Relaxed structures: F-43m GaSb(110) on F-43m InP(110)

1 cell of GaSb(110) on 1 of InP(110), with [1-10] along [1-10]; the film is strained by −3.7% and −3.7% in the plane and +2.5% along its normal. The learned potential PET-MAD placed the film on the substrate, for up to three pairs of terminations. DFT then relaxed up to 6 Å on each side of the interface, with the rest of the substrate held and the rest of the film rigid, and the same atoms of each slab alone.

The strained slab of F-43m GaSb(110) alone (11 Ga and 11 Sb atoms), relaxed in r2SCAN+rVV10:
22
Lattice="4.162 0 0 0 5.886 0 0 0 35.84" pbc="T T F"
Sb 4.154 1.442 6.518
Ga 2.073 2.747 7.337
Ga 4.155 0.317 8.941
Sb 2.074 4.642 9.113
Sb 4.156 1.663 11.238
Ga 2.075 3.204 11.311
Ga 4.157 0.282 13.492
Sb 2.075 4.636 13.492
Sb 4.156 1.693 15.706
Ga 2.076 3.225 15.706
Ga 4.157 0.282 17.92
Sb 2.075 4.636 17.919
Sb 4.156 1.693 20.133
Ga 2.076 3.225 20.134
Ga 4.157 0.282 22.347
Sb 2.075 4.636 22.347
Ga 2.076 3.207 24.53
Sb 4.157 1.667 24.587
Sb 2.072 4.644 26.713
Ga 4.155 0.319 26.891
Ga 2.07 2.749 28.482
Sb 4.151 1.453 29.304
